Relaxed structures: P-6m2 MoP(10-11) on P63/mmc Tc(10-11)

3 cells of MoP(10-11) on 3 of Tc(10-11), with [01-1-1] along [1-10-1]; the film is strained by +2.7% and −3.2% in the plane and +0.3% along its normal. The learned potential PET-MAD placed the film on the substrate, for up to three pairs of terminations. DFT then relaxed up to 6 Å on each side of the interface, with the rest of the substrate held and the rest of the film rigid, and the same atoms of each slab alone.

The interface (18 Mo, 18 P and 36 Tc atoms), relaxed in r2SCAN+rVV10:
72
Lattice="-4.1 -4.9756 0 4.1 -4.9756 0 0 0 38.4" pbc="T T F"
Tc -2.737 -5.131 7.474
Tc -0.004 -5.131 7.474
Tc 2.729 -5.131 7.474
Tc -1.359 -7.387 7.74
Tc 1.374 -7.387 7.74
Tc 0.008 -2.411 7.74
Tc 0.001 -8.902 9.487
Tc -1.366 -3.926 9.487
Tc 1.368 -3.926 9.487
Tc -2.732 -6.227 9.756
Tc 0.001 -6.227 9.756
Tc 2.735 -6.227 9.756
Tc -1.365 -7.764 11.557
Tc 1.368 -7.764 11.557
Tc 0.002 -2.788 11.557
Tc -1.366 -5.101 11.915
Tc 1.367 -5.101 11.915
Tc 0.001 -0.125 11.915
Tc 1.365 -1.661 13.629
Tc 0.004 -6.645 13.66
Tc -1.364 -1.679 13.658
Tc -0.002 -3.962 13.965
Tc 2.732 -3.952 13.951
Tc -2.731 -3.929 13.952
Tc -1.382 -5.5 15.729
Tc -0.016 -0.508 15.712
Tc 1.366 -5.556 15.76
Tc 1.412 -2.866 15.983
Tc -0.008 -7.822 16.093
Tc -1.409 -2.856 16.135
Tc 0.042 -4.332 17.677
Tc 2.757 -4.438 17.834
Tc -2.721 -4.286 17.92
Tc 0.128 -1.678 17.939
Tc -1.385 -6.644 18.037
Tc 1.25 -6.609 18.236
P 1.547 -4.743 20.047
Mo -0.713 -8.144 20.074
Mo -0.802 -4.871 20.087
P -2.557 -6.515 20.19
P -2.453 -3.181 20.182
Mo -0.837 -1.426 20.163
Mo 0.953 -6.482 22.125
Mo -3.144 -4.834 22.103
Mo 0.959 -3.167 22.068
P -0.771 -8.144 22.499
P -0.772 -4.829 22.492
P -0.777 -1.516 22.542
Mo -1.391 -6.483 24.212
Mo 2.714 -4.825 24.217
Mo -1.38 -3.179 24.214
P 0.974 -6.488 24.563
P -3.126 -4.83 24.567
P 0.979 -3.168 24.561
Mo 0.396 -8.146 26.303
Mo 0.396 -4.829 26.303
Mo 0.396 -1.512 26.303
P -1.345 -6.486 26.671
P 2.755 -4.827 26.671
P -1.345 -3.168 26.671
Mo 2.164 -6.487 28.391
Mo -1.936 -4.828 28.391
Mo 2.164 -3.169 28.391
P 0.413 -8.143 28.776
P 0.413 -4.826 28.776
P 0.413 -1.509 28.776
Mo -0.209 -6.484 30.391
Mo 3.891 -4.825 30.391
Mo -0.209 -3.167 30.391
P 2.165 -6.485 30.913
P -1.935 -4.827 30.913
P 2.165 -3.168 30.913

The strained slab of P-6m2 MoP(10-11) alone (18 Mo and 18 P atoms), relaxed in r2SCAN+rVV10:
36
Lattice="-4.1 -4.9756 0 4.1 -4.9756 0 0 0 24" pbc="T T F"
Mo -0.714 -8.125 6.609
Mo -0.713 -4.808 6.61
Mo -0.714 -1.491 6.609
P -2.409 -6.466 6.686
P 1.691 -4.808 6.686
P -2.409 -3.149 6.686
Mo 1.001 -6.467 8.584
Mo -3.099 -4.808 8.584
Mo 1.001 -3.15 8.584
P -0.729 -8.125 8.941
P -0.729 -4.808 8.941
P -0.729 -1.491 8.941
Mo -1.348 -6.467 10.669
Mo 2.752 -4.808 10.669
Mo -1.348 -3.15 10.669
P 1.013 -6.467 11.024
P -3.087 -4.808 11.024
P 1.013 -3.15 11.024
Mo 0.424 -8.125 12.76
Mo 0.424 -4.808 12.76
Mo 0.424 -1.491 12.76
P -1.317 -6.465 13.128
P 2.783 -4.807 13.128
P -1.317 -3.148 13.128
Mo 2.192 -6.466 14.848
Mo -1.908 -4.808 14.848
Mo 2.192 -3.149 14.848
P 0.441 -8.123 15.233
P 0.441 -4.806 15.233
P 0.441 -1.489 15.233
Mo -0.181 -6.464 16.848
Mo 3.919 -4.805 16.848
Mo -0.181 -3.147 16.848
P 2.193 -6.465 17.37
P -1.907 -4.806 17.37
P 2.193 -3.148 17.37
